Relaxed structures from a DFT study of the reaction O-Ru(EtCp)* + H2O + H2O → O-Ru(OH)* + EtCpH + H2O (co-reactant's ligand exchange; following O-H* + Ru(EtCp)(dmpd) → O-Ru(EtCp)* + Hdmpd; the grafted Ru is bonded to one O and one OH of the surface; dmpd = 2,4-dimethylpentadienyl) on α-cristobalite SiO2(101) with 4.9 single silanols per nm²

They can include metastable forms and reference structures, such as a clean host or a free molecule. Learned potentials proposed many of the starting structures, and made any amorphous part.

A slab (C7H28O66RuSi32), relaxed in r2SCAN+rVV10 with the first 40 atoms held:
134
Lattice="12.8567 0 0 -2.0524 12.6918 0 0 0 25" pbc="T T F"
H 7.08 2.814 6
H 3.353 5.987 6
H -0.375 9.16 6
H 8.755 12.333 6
H 1.73 0.184 6.474
H 10.859 3.357 6.474
H 7.132 6.53 6.474
H 3.405 9.703 6.474
O 5.86 1.102 7.332
O 2.133 4.275 7.332
O 11.262 7.448 7.332
O 7.535 10.621 7.332
Si 6.589 2.542 7.355
Si 2.862 5.715 7.355
Si -0.866 8.888 7.355
Si 8.264 12.061 7.355
Si 2.254 0.295 7.843
O 9.267 0.518 7.774
Si 11.383 3.467 7.843
O 5.539 3.691 7.774
Si 7.656 6.64 7.843
O 1.812 6.864 7.774
Si 3.929 9.813 7.843
O 10.941 10.037 7.774
O 0 2.816 7.898
O 9.129 5.989 7.898
O 5.402 9.162 7.898
O 1.675 12.335 7.898
Si 5.232 0.017 8.345
O 2.383 1.84 8.29
Si 1.505 3.19 8.345
O 11.512 5.013 8.29
Si 10.634 6.363 8.345
O 7.785 8.186 8.29
Si 6.907 9.536 8.345
O 4.058 11.358 8.29
O 7.806 2.577 8.414
O 4.078 5.75 8.414
O 0.351 8.923 8.414
O 9.481 12.096 8.414
Si 9.102 1.719 8.85
Si 5.369 4.889 8.847
O 10.406 2.674 8.867
O 6.681 5.836 8.87
Si 1.655 8.072 8.864
O 2.962 9.017 8.858
Si 10.78 11.238 8.854
O -0.777 12.196 8.862
O 5.33 0.685 9.796
O 1.518 3.814 9.836
O 6.931 10.17 9.828
O 10.651 6.95 9.85
O 8.892 1.145 10.35
O 5.088 4.307 10.331
O 1.496 7.575 10.395
O 10.58 10.671 10.351
O 1.791 11.648 11.078
Si 4.599 0.375 11.192
O 0.022 2.212 11.286
Si 0.878 3.589 11.298
Si 10.031 6.738 11.323
O 5.585 8.428 11.258
Si 6.299 9.882 11.278
O 9.216 5.337 11.373
O 3.558 1.582 11.45
O 9.027 7.963 11.641
O 5.235 11.049 11.638
O -0.067 4.843 11.664
Si 5.61 4.442 11.849
Si 9.368 1.326 11.882
Si 1.96 7.835 11.934
Si -1.758 10.892 11.874
O 7.095 3.819 11.95
O 10.837 0.719 12.11
O -0.282 10.3 12.08
O 3.425 7.199 12.195
O -1.671 12.465 12.241
O 5.761 0.429 12.328
O 9.445 2.875 12.334
O 5.709 5.984 12.307
Si 12.375 1.125 12.383
O 2.06 3.519 12.407
Si 8.592 4.25 12.388
O 11.194 6.754 12.441
Si 4.998 7.433 12.406
O 2.073 9.384 12.362
O 7.467 9.956 12.393
Si 1.245 10.791 12.377
Si 3.349 2.59 12.695
Si 4.979 12.215 12.722
O 8.315 0.523 12.835
O 4.655 3.565 12.842
Si -0.291 5.967 12.817
Si 8.796 9.109 12.763
O 10.061 10.106 12.842
O 0.907 7.045 12.872
O 1.46 11.743 13.637
H 3.166 0.676 13.82
O 12.518 1.764 13.874
O 8.631 4.898 13.879
O 5.312 8.103 13.86
O 3.1 1.667 14.013
H 6.292 2.652 14.069
H 6.239 8.088 14.143
H 7.571 1.836 14.209
O 8.435 8.42 14.198
O 4.636 11.567 14.186
H 0.543 1.739 14.265
H 12.103 4.408 14.349
O -0.389 5.294 14.282
H 8.925 7.63 14.448
H 4.994 10.691 14.377
H 8.22 4.341 14.554
O 6.964 2.393 14.717
H 0.75 8.856 15.007
H -0.748 11.573 14.965
H 3.383 8.412 15.247
H 4.269 1.171 15.303
H -1.401 9.967 15.281
Ru 2.443 11.109 15.428
H 5.761 0.944 15.579
C 1.398 9.317 15.739
C -1.228 10.95 15.724
O 4.881 0.595 15.797
C 2.797 9.079 15.862
H 10.653 11.377 15.961
C 1.016 10.32 16.708
C 3.307 9.896 16.938
C -0.353 10.857 16.969
H 4.328 9.928 17.291
H -0.254 11.843 17.433
C 2.213 10.649 17.451
H -0.844 10.218 17.715
H 2.273 11.404 18.223

A slab (C7H28O66RuSi32), relaxed in r2SCAN+rVV10 with the first 40 atoms held:
134
Lattice="12.8567 0 0 -2.0524 12.6918 0 0 0 25" pbc="T T F"
H 7.08 2.814 6
H 3.353 5.987 6
H -0.375 9.16 6
H 8.755 12.333 6
H 1.73 0.184 6.474
H 10.859 3.357 6.474
H 7.132 6.53 6.474
H 3.405 9.703 6.474
O 5.86 1.102 7.332
O 2.133 4.275 7.332
O 11.262 7.448 7.332
O 7.535 10.621 7.332
Si 6.589 2.542 7.355
Si 2.862 5.715 7.355
Si -0.866 8.888 7.355
Si 8.264 12.061 7.355
Si 2.254 0.295 7.843
O 9.267 0.518 7.774
Si 11.383 3.467 7.843
O 5.539 3.691 7.774
Si 7.656 6.64 7.843
O 1.812 6.864 7.774
Si 3.929 9.813 7.843
O 10.941 10.037 7.774
O 0 2.816 7.898
O 9.129 5.989 7.898
O 5.402 9.162 7.898
O 1.675 12.335 7.898
Si 5.232 0.017 8.345
O 2.383 1.84 8.29
Si 1.505 3.19 8.345
O 11.512 5.013 8.29
Si 10.634 6.363 8.345
O 7.785 8.186 8.29
Si 6.907 9.536 8.345
O 4.058 11.358 8.29
O 7.806 2.577 8.414
O 4.078 5.75 8.414
O 0.351 8.923 8.414
O 9.481 12.096 8.414
Si 9.105 1.72 8.848
O 10.407 2.676 8.863
Si 5.376 4.888 8.854
O 6.678 5.846 8.865
Si 1.652 8.072 8.864
O 2.96 9.017 8.861
Si 10.777 11.238 8.85
O -0.776 12.193 8.864
O 5.309 0.641 9.82
O 1.52 3.821 9.832
O 10.656 7.001 9.825
O 6.893 10.175 9.829
O 8.915 1.148 10.346
O 5.181 4.281 10.341
O 10.547 10.667 10.342
O 1.47 7.58 10.397
Si 4.579 0.377 11.227
O 9.151 5.369 11.231
O 1.734 11.664 11.186
O 0.02 2.191 11.251
Si 0.852 3.582 11.276
Si 9.962 6.772 11.256
O 5.463 8.521 11.283
Si 6.235 9.947 11.282
O 3.558 1.613 11.453
O -0.121 4.823 11.622
O 8.959 7.991 11.583
O 5.222 11.155 11.638
Si 9.378 1.383 11.878
Si 5.623 4.488 11.885
Si 1.903 7.811 11.948
Si 11.042 10.875 11.87
O -0.351 10.253 12.074
O 10.835 0.755 12.155
O 9.505 2.953 12.235
O 7.11 3.921 12.16
O 5.69 6.057 12.234
O 3.363 7.181 12.223
O -1.694 12.445 12.243
O 5.705 0.417 12.393
Si 12.384 1.127 12.378
O 2.009 3.533 12.409
Si 8.655 4.319 12.368
O 11.111 6.769 12.396
Si 4.935 7.471 12.408
O 1.996 9.355 12.414
O 7.413 9.976 12.388
Si 1.156 10.756 12.426
Si 3.337 2.643 12.678
Si 8.726 9.107 12.737
O 8.307 0.637 12.83
O 4.59 3.66 12.827
Si -0.398 5.949 12.753
O 9.993 10.103 12.835
Si 5.007 12.304 12.763
O 0.834 6.987 12.857
O 1.276 11.662 13.745
H 3.087 0.74 13.812
O 8.895 4.994 13.836
O -0.24 1.789 13.853
O 5.231 8.071 13.886
O 3.073 1.719 14.004
H 9.811 4.981 14.146
H 6.155 8.218 14.133
O 8.379 8.367 14.148
H 0.653 1.696 14.206
O -0.742 5.232 14.178
H 8.718 7.474 14.277
O 4.899 11.672 14.261
H -0.336 4.377 14.354
H 4.091 11.169 14.488
H 1.033 8.339 14.92
H -1.296 8.759 15.136
H 3.67 8.853 15.139
H -1.222 10.518 15.127
H 4.077 1.078 15.367
Ru 1.854 11.019 15.625
C 1.502 8.925 15.694
C -1.472 9.651 15.742
H 7.151 -0.001 15.762
C 2.898 9.203 15.808
O 4.303 0.401 16.029
H 10.319 9.69 15.968
H 5.24 0.542 16.312
H 7.418 1.305 16.544
O 6.908 0.492 16.569
C 0.835 9.598 16.774
C -0.637 9.637 17.017
C 3.108 10.004 16.991
H 4.058 10.38 17.343
H -0.904 8.764 17.627
C 1.84 10.233 17.591
H -0.868 10.516 17.627
H 1.645 10.834 18.467

A slab (C7H28O66RuSi32), relaxed in r2SCAN+rVV10 with the first 40 atoms held:
134
Lattice="12.8567 0 0 -2.0524 12.6918 0 0 0 25" pbc="T T F"
H 7.08 2.814 6
H 3.353 5.987 6
H -0.375 9.16 6
H 8.755 12.333 6
H 1.73 0.184 6.474
H 10.859 3.357 6.474
H 7.132 6.53 6.474
H 3.405 9.703 6.474
O 5.86 1.102 7.332
O 2.133 4.275 7.332
O 11.262 7.448 7.332
O 7.535 10.621 7.332
Si 6.589 2.542 7.355
Si 2.862 5.715 7.355
Si -0.866 8.888 7.355
Si 8.264 12.061 7.355
Si 2.254 0.295 7.843
O 9.267 0.518 7.774
Si 11.383 3.467 7.843
O 5.539 3.691 7.774
Si 7.656 6.64 7.843
O 1.812 6.864 7.774
Si 3.929 9.813 7.843
O 10.941 10.037 7.774
O 0 2.816 7.898
O 9.129 5.989 7.898
O 5.402 9.162 7.898
O 1.675 12.335 7.898
Si 5.232 0.017 8.345
O 2.383 1.84 8.29
Si 1.505 3.19 8.345
O 11.512 5.013 8.29
Si 10.634 6.363 8.345
O 7.785 8.186 8.29
Si 6.907 9.536 8.345
O 4.058 11.358 8.29
O 7.806 2.577 8.414
O 4.078 5.75 8.414
O 0.351 8.923 8.414
O 9.481 12.096 8.414
Si 9.105 1.72 8.848
O 10.407 2.677 8.863
Si 5.376 4.887 8.854
O 6.678 5.846 8.865
Si 1.652 8.072 8.864
O 2.959 9.017 8.861
Si 10.778 11.238 8.85
O -0.776 12.193 8.864
O 5.309 0.639 9.821
O 1.52 3.823 9.831
O 10.656 7.002 9.825
O 6.891 10.175 9.829
O 8.916 1.147 10.346
O 5.182 4.279 10.341
O 10.548 10.667 10.342
O 1.472 7.579 10.397
Si 4.58 0.38 11.228
O 9.149 5.373 11.231
O 1.733 11.668 11.194
O 0.02 2.194 11.251
Si 0.851 3.585 11.275
Si 9.961 6.774 11.256
O 5.46 8.525 11.285
Si 6.232 9.949 11.283
O 3.558 1.617 11.451
O -0.121 4.826 11.623
O 8.959 7.995 11.58
O 5.221 11.16 11.64
Si 9.379 1.386 11.876
Si 5.623 4.488 11.885
Si 1.904 7.812 11.948
Si 11.043 10.877 11.87
O -0.35 10.255 12.076
O 10.836 0.757 12.154
O 9.507 2.956 12.23
O 7.11 3.922 12.162
O 5.69 6.058 12.229
O 3.363 7.182 12.228
O -1.693 12.447 12.241
O 5.705 0.422 12.395
Si 12.384 1.129 12.378
O 2.009 3.537 12.408
Si 8.656 4.32 12.367
O 11.11 6.771 12.396
Si 4.936 7.472 12.409
O 1.997 9.355 12.412
O 7.412 9.979 12.387
Si 1.157 10.755 12.432
Si 3.336 2.645 12.676
Si 8.725 9.111 12.734
O 8.307 0.643 12.829
O 4.589 3.661 12.828
Si -0.399 5.952 12.753
O 9.992 10.106 12.833
Si 5.008 12.309 12.764
O 0.834 6.99 12.858
H 3.083 0.74 13.809
O 8.897 4.992 13.836
O 1.276 11.654 13.756
O -0.239 1.79 13.852
O 5.241 8.065 13.887
O 3.066 1.718 13.999
H 9.814 4.982 14.145
H 6.168 8.205 14.128
O 8.375 8.368 14.145
H 0.656 1.7 14.204
O -0.743 5.237 14.179
H 8.727 7.481 14.279
O 4.903 11.683 14.265
H -0.337 4.382 14.357
H 4.091 11.189 14.502
H 1.245 8.3 14.918
H -1.12 8.585 15.04
H -1.135 10.346 15.028
H 3.835 8.965 15.237
H 4.052 1.091 15.365
C -1.364 9.468 15.635
Ru 1.882 11.029 15.636
H 7.152 0.053 15.736
C 1.649 8.917 15.705
H 10.419 9.456 15.821
C 3.021 9.277 15.875
O 4.297 0.42 16.028
H 5.235 0.581 16.295
O 6.91 0.573 16.527
H 7.399 1.397 16.457
C 0.901 9.552 16.752
C -0.579 9.503 16.941
C 3.137 10.092 17.06
H 4.048 10.526 17.446
H -0.815 8.615 17.542
H -0.884 10.366 17.539
C 1.834 10.252 17.603
H 1.568 10.846 18.465

A slab (C7H28O66RuSi32), relaxed in r2SCAN+rVV10 with the first 40 atoms held:
134
Lattice="12.8567 0 0 -2.0524 12.6918 0 0 0 25" pbc="T T F"
H 7.08 2.814 6
H 3.353 5.987 6
H -0.375 9.16 6
H 8.755 12.333 6
H 1.73 0.184 6.474
H 10.859 3.357 6.474
H 7.132 6.53 6.474
H 3.405 9.703 6.474
O 5.86 1.102 7.332
O 2.133 4.275 7.332
O 11.262 7.448 7.332
O 7.535 10.621 7.332
Si 6.589 2.542 7.355
Si 2.862 5.715 7.355
Si -0.866 8.888 7.355
Si 8.264 12.061 7.355
Si 2.254 0.294 7.843
O 9.266 0.518 7.774
Si 11.383 3.467 7.843
O 5.539 3.691 7.774
Si 7.656 6.64 7.843
O 1.812 6.864 7.774
Si 3.929 9.813 7.843
O 10.942 10.037 7.774
O 0 2.816 7.898
O 9.129 5.989 7.898
O 5.402 9.162 7.898
O 1.675 12.335 7.898
Si 5.232 0.017 8.345
O 2.383 1.84 8.29
Si 1.505 3.19 8.345
O 11.512 5.013 8.29
Si 10.634 6.363 8.345
O 7.785 8.186 8.29
Si 6.907 9.536 8.345
O 4.058 11.358 8.29
O 7.806 2.577 8.414
O 4.078 5.75 8.414
O 0.351 8.923 8.414
O 9.48 12.096 8.414
Si 9.105 1.72 8.848
O 10.407 2.676 8.864
Si 5.376 4.888 8.854
O 6.678 5.846 8.866
Si 1.652 8.072 8.864
O 2.96 9.017 8.861
Si 10.777 11.238 8.851
O -0.776 12.193 8.864
O 5.309 0.641 9.82
O 1.52 3.823 9.831
O 10.655 7.001 9.825
O 6.893 10.175 9.829
O 8.916 1.146 10.346
O 5.181 4.279 10.341
O 10.547 10.668 10.342
O 1.472 7.581 10.398
Si 4.579 0.381 11.227
O 0.017 2.197 11.25
O 9.145 5.375 11.235
O 1.73 11.669 11.188
Si 0.849 3.587 11.274
Si 9.96 6.776 11.257
O 5.459 8.526 11.284
Si 6.232 9.951 11.282
O 3.558 1.619 11.451
O -0.121 4.83 11.62
O 8.96 7.999 11.581
O 5.222 11.162 11.636
Si 9.378 1.386 11.877
Si 5.621 4.49 11.886
Si 1.902 7.815 11.95
Si 11.041 10.879 11.87
O -0.352 10.256 12.076
O 10.834 0.759 12.158
O 9.505 2.957 12.228
O 7.107 3.924 12.165
O 5.688 6.06 12.229
O 3.362 7.185 12.23
O -1.694 12.45 12.239
O 5.703 0.42 12.395
Si 12.383 1.132 12.378
O 2.007 3.538 12.408
Si 8.653 4.321 12.369
O 11.108 6.771 12.398
Si 4.934 7.474 12.409
O 1.995 9.36 12.413
O 7.41 9.98 12.388
Si 1.154 10.76 12.429
Si 3.334 2.646 12.676
Si 8.725 9.113 12.736
O 8.305 0.643 12.83
O 4.586 3.664 12.828
Si -0.399 5.953 12.753
O 9.991 10.111 12.835
Si 5.006 12.309 12.762
O 0.832 6.993 12.858
O 1.272 11.664 13.749
H 3.081 0.742 13.81
O 8.896 4.989 13.84
O -0.236 1.793 13.852
O 5.24 8.068 13.887
O 3.065 1.721 14
H 9.815 4.982 14.144
H 6.166 8.212 14.129
O 8.376 8.372 14.146
H 0.661 1.706 14.199
O -0.74 5.235 14.178
H -0.337 4.377 14.35
H 8.729 7.486 14.284
O 4.902 11.676 14.261
H 4.09 11.183 14.497
H 1.144 8.326 14.919
H -1.203 8.7 15.079
H -1.171 10.46 15.084
H 3.761 8.915 15.186
H 4.074 1.091 15.358
Ru 1.875 11.032 15.626
H 7.163 0.031 15.742
C 1.582 8.929 15.699
C -1.412 9.583 15.688
C 2.967 9.248 15.84
H 10.374 9.596 15.894
O 4.311 0.418 16.02
H 5.249 0.57 16.294
O 6.923 0.544 16.537
H 7.422 1.362 16.48
C 0.876 9.586 16.762
C -0.602 9.582 16.979
C 3.132 10.059 17.023
H 4.064 10.463 17.391
H -0.855 8.697 17.577
C 1.846 10.256 17.595
H -0.868 10.45 17.59
H 1.616 10.855 18.463

A slab (C7H24O64RuSi32), relaxed in r2SCAN+rVV10 with the first 40 atoms held:
128
Lattice="12.8567 0 0 -2.0524 12.6918 0 0 0 25" pbc="T T F"
H 7.08 2.814 6
H 3.353 5.987 6
H -0.375 9.16 6
H 8.755 12.333 6
H 1.73 0.184 6.474
H 10.859 3.357 6.474
H 7.132 6.53 6.474
H 3.405 9.703 6.474
O 5.86 1.102 7.332
O 2.133 4.275 7.332
O 11.262 7.448 7.332
O 7.535 10.621 7.332
Si 6.589 2.542 7.355
Si 2.862 5.715 7.355
Si -0.866 8.888 7.355
Si 8.264 12.061 7.355
Si 2.254 0.294 7.843
O 9.266 0.518 7.774
Si 11.383 3.467 7.843
O 5.539 3.691 7.774
Si 7.656 6.64 7.843
O 1.812 6.864 7.774
Si 3.929 9.813 7.843
O 10.942 10.037 7.774
O 0 2.816 7.898
O 9.129 5.989 7.898
O 5.402 9.162 7.898
O 1.675 12.335 7.898
Si 5.232 0.017 8.345
O 2.383 1.84 8.29
Si 1.505 3.19 8.345
O 11.512 5.013 8.29
Si 10.634 6.363 8.345
O 7.785 8.186 8.29
Si 6.907 9.536 8.345
O 4.058 11.358 8.29
O 7.806 2.577 8.414
O 4.078 5.75 8.414
O 0.351 8.923 8.414
O 9.48 12.096 8.414
Si 10.776 11.239 8.844
Si 9.107 1.719 8.851
O 10.407 2.676 8.864
Si 5.376 4.892 8.858
O 6.681 5.845 8.865
Si 1.648 8.066 8.855
O 2.956 9.015 8.864
O -0.774 12.19 8.865
O 5.296 0.644 9.83
O 1.541 3.829 9.825
O 10.642 6.994 9.832
O 6.937 10.162 9.828
O 8.937 1.134 10.348
O 10.532 10.666 10.33
O 5.172 4.335 10.363
O 1.429 7.515 10.358
O 0.109 2.14 11.227
O 1.834 11.627 11.226
Si 4.647 0.358 11.275
Si 0.892 3.557 11.27
O 9.225 5.337 11.291
Si 10.006 6.753 11.294
O 5.52 8.483 11.284
Si 6.303 9.901 11.282
O 3.611 1.555 11.601
O -0.126 4.755 11.633
O 5.269 11.098 11.619
O 8.997 7.957 11.662
Si -1.75 10.849 11.829
Si 9.435 1.349 11.874
Si 5.662 4.499 11.901
Si 1.943 7.697 11.884
O -0.286 10.192 11.925
O 3.413 7.056 12.041
O 10.905 0.729 12.12
O 7.14 3.882 12.087
O -1.611 12.409 12.232
O 9.538 2.912 12.251
O 5.762 6.051 12.342
O 2.071 9.244 12.33
O 5.799 0.375 12.417
Si 12.457 1.089 12.356
O 2.056 3.547 12.394
Si 8.674 4.272 12.388
O 11.194 6.763 12.395
Si 4.943 7.439 12.389
O 7.475 9.941 12.391
Si 1.218 10.626 12.354
Si 3.371 2.672 12.747
O 8.391 0.565 12.833
O 4.634 3.676 12.847
Si -0.35 5.893 12.762
Si 8.806 9.11 12.789
O 10.091 10.09 12.834
Si 5.092 12.231 12.756
O 0.917 6.894 12.851
O -0.175 1.753 13.832
O 1.288 11.366 13.783
O 8.792 4.89 13.882
O 5.159 8.062 13.876
H 4.933 8.988 14.025
O 3.032 1.905 14.149
H 3.307 0.978 14.176
H 0.737 1.729 14.154
H 9.673 5.106 14.207
O -0.671 5.2 14.201
O 4.953 11.407 14.156
H -0.392 4.285 14.318
O 8.669 8.509 14.285
H -1.134 8.469 14.44
H 7.87 8.008 14.477
H 5.124 11.862 14.981
C -0.867 9 15.342
Ru 0.479 10.59 15.379
H 10.506 10.671 15.371
C -1.519 10.173 15.845
H 0.918 7.88 16.111
C 0.214 8.689 16.235
H 12.546 0.169 16.402
H 1.388 0.641 16.461
C 0.534 0.336 17.071
C -0.853 10.582 17.05
C 0.203 9.654 17.288
H 0.278 1.166 17.73
C -1.181 11.78 17.883
H 0.921 9.72 18.092
H 10.829 11.525 18.532
H -0.336 11.984 18.547

A slab (H16O65RuSi32), relaxed in r2SCAN+rVV10 with the first 40 atoms held:
114
Lattice="12.8567 0 0 -2.0524 12.6918 0 0 0 25" pbc="T T F"
H 7.08 2.814 6
H 3.353 5.987 6
H -0.375 9.16 6
H 8.755 12.333 6
H 1.73 0.184 6.474
H 10.859 3.357 6.474
H 7.132 6.53 6.474
H 3.405 9.703 6.474
O 5.86 1.102 7.332
O 2.133 4.275 7.332
O 11.262 7.448 7.332
O 7.535 10.621 7.332
Si 6.589 2.542 7.355
Si 2.862 5.715 7.355
Si -0.866 8.888 7.355
Si 8.264 12.061 7.355
Si 2.254 0.295 7.843
O 9.267 0.518 7.774
Si 11.383 3.467 7.843
O 5.539 3.691 7.774
Si 7.656 6.64 7.843
O 1.812 6.864 7.774
Si 3.929 9.813 7.843
O 10.941 10.037 7.774
O 0 2.816 7.898
O 9.129 5.989 7.898
O 5.402 9.162 7.898
O 1.675 12.335 7.898
Si 5.232 0.017 8.345
O 2.383 1.84 8.29
Si 1.505 3.19 8.345
O 11.512 5.013 8.29
Si 10.634 6.363 8.345
O 7.785 8.186 8.29
Si 6.907 9.536 8.345
O 4.058 11.358 8.29
O 7.806 2.577 8.414
O 4.078 5.75 8.414
O 0.351 8.923 8.414
O 9.481 12.096 8.414
Si 9.101 1.719 8.848
Si 5.38 4.894 8.85
O 10.408 2.669 8.867
O 6.681 5.849 8.863
Si 1.649 8.065 8.855
O 2.955 9.016 8.862
Si 10.783 11.236 8.862
O -0.781 12.203 8.86
O 5.248 0.708 9.795
O 10.667 6.995 9.826
O 6.898 10.184 9.83
O 1.533 3.772 9.856
O 8.861 1.144 10.34
O 1.45 7.481 10.346
O 5.199 4.325 10.352
O 10.628 10.674 10.371
O 1.669 11.651 11.036
Si 4.492 0.361 11.167
O 9.242 5.3 11.235
O 5.528 8.466 11.249
O 0.01 2.174 11.304
Si 0.869 3.548 11.307
Si 10.01 6.728 11.269
Si 6.292 9.889 11.293
O 3.522 1.587 11.575
O -0.096 4.797 11.632
O 8.979 7.919 11.613
O 5.245 11.045 11.737
Si 9.356 1.33 11.867
Si 5.68 4.526 11.884
Si 1.937 7.732 11.875
Si -1.748 10.855 11.916
O 10.808 0.662 12.059
O 7.152 3.914 12.126
O 3.404 7.088 12.098
O 2.074 9.293 12.213
O -0.272 10.294 12.19
O 5.675 0.313 12.288
O 9.513 2.883 12.273
O 5.777 6.076 12.305
O -1.719 12.423 12.329
Si 12.333 1.089 12.383
Si 8.701 4.276 12.376
O 11.167 6.755 12.397
Si 4.942 7.457 12.385
O 7.479 9.93 12.384
Si 1.297 10.72 12.359
O 2.016 3.507 12.461
Si 3.386 2.695 12.739
O 8.282 0.576 12.829
O 4.621 3.725 12.811
Si -0.349 5.928 12.766
O 0.898 6.949 12.845
Si 8.783 9.05 12.758
O 10.062 10.029 12.84
Si 4.987 12.255 12.762
O 1.747 11.496 13.653
O 12.483 1.815 13.839
O 8.925 4.964 13.836
O 5.102 8.158 13.844
O 3.271 1.857 14.161
H 9.829 4.934 14.176
O -0.687 5.205 14.187
H 5.998 8.204 14.202
O 8.426 8.343 14.179
H -0.306 4.332 14.334
H 8.758 7.452 14.331
H 4.239 10.821 14.332
O 4.576 11.73 14.284
Ru 4.858 0.411 14.354
H -0.168 1.248 14.586
H 3.363 2.283 15.029
O 4.737 1.152 16.104
H 5.25 0.737 16.804

A slab (H16O65RuSi32), relaxed in r2SCAN+rVV10 with the first 40 atoms held:
114
Lattice="12.8567 0 0 -2.0524 12.6918 0 0 0 25" pbc="T T F"
H 7.08 2.814 6
H 3.353 5.987 6
H -0.375 9.16 6
H 8.755 12.333 6
H 1.73 0.184 6.474
H 10.859 3.357 6.474
H 7.132 6.53 6.474
H 3.405 9.703 6.474
O 5.86 1.102 7.332
O 2.133 4.275 7.332
O 11.262 7.448 7.332
O 7.535 10.621 7.332
Si 6.589 2.542 7.355
Si 2.862 5.715 7.355
Si -0.866 8.888 7.355
Si 8.264 12.061 7.355
Si 2.254 0.295 7.843
O 9.267 0.518 7.774
Si 11.383 3.467 7.843
O 5.539 3.691 7.774
Si 7.656 6.64 7.843
O 1.812 6.864 7.774
Si 3.929 9.813 7.843
O 10.941 10.037 7.774
O 0 2.816 7.898
O 9.129 5.989 7.898
O 5.402 9.162 7.898
O 1.675 12.335 7.898
Si 5.232 0.017 8.345
O 2.383 1.84 8.29
Si 1.505 3.19 8.345
O 11.512 5.013 8.29
Si 10.634 6.363 8.345
O 7.785 8.186 8.29
Si 6.907 9.536 8.345
O 4.058 11.358 8.29
O 7.806 2.577 8.414
O 4.078 5.75 8.414
O 0.351 8.923 8.414
O 9.481 12.096 8.414
Si 5.381 4.894 8.849
Si 9.1 1.718 8.85
O 10.408 2.668 8.867
O 6.682 5.85 8.863
Si 1.649 8.065 8.857
O 2.956 9.016 8.862
Si 10.782 11.237 8.858
O -0.778 12.199 8.863
O 5.225 0.721 9.789
O 10.67 6.991 9.828
O 6.909 10.182 9.829
O 1.547 3.777 9.853
O 8.865 1.14 10.345
O 5.21 4.323 10.35
O 1.453 7.49 10.352
O 10.606 10.67 10.361
O 1.811 11.617 11.121
Si 4.566 0.366 11.21
O 9.275 5.271 11.238
O 5.553 8.443 11.239
O 0.06 2.133 11.274
Si 0.889 3.524 11.302
Si 10.028 6.707 11.274
Si 6.309 9.869 11.29
O -0.098 4.753 11.64
O 8.988 7.886 11.631
O 3.535 1.53 11.66
O 5.252 11.017 11.732
Si 9.396 1.303 11.864
Si 5.703 4.511 11.88
Si 1.955 7.704 11.882
Si -1.729 10.828 11.893
O 10.856 0.646 12.014
O 7.175 3.895 12.113
O 3.428 7.06 12.074
O -0.247 10.254 12.094
O 5.818 0.434 12.253
O 9.534 2.853 12.289
O 5.803 6.06 12.312
O 2.092 9.252 12.275
O -1.678 12.389 12.329
Si 12.378 1.059 12.361
Si 8.724 4.249 12.377
O 11.193 6.737 12.395
Si 4.962 7.437 12.374
O 7.499 9.915 12.379
Si 1.304 10.676 12.389
O 2.03 3.484 12.46
Si 5.034 12.245 12.742
Si 3.4 2.69 12.775
O 4.643 3.71 12.8
Si -0.335 5.894 12.767
O 0.927 6.895 12.843
Si 8.802 9.034 12.761
O 10.093 10.001 12.831
O 8.373 0.509 12.85
O 1.624 11.45 13.718
O 12.512 1.784 13.819
O 8.942 4.936 13.838
O 5.111 8.153 13.829
H 9.848 4.912 14.176
O -0.685 5.182 14.192
H 6 8.17 14.205
O 8.442 8.349 14.192
O 4.557 11.716 14.243
O 3.317 1.998 14.286
H 4.36 10.771 14.317
H -0.289 4.32 14.356
H 8.786 7.465 14.359
Ru 4.764 0.331 14.459
H 0.014 1.253 14.534
H 3.861 2.487 14.942
O 5.549 1.806 15.441
H 6.457 1.736 15.751
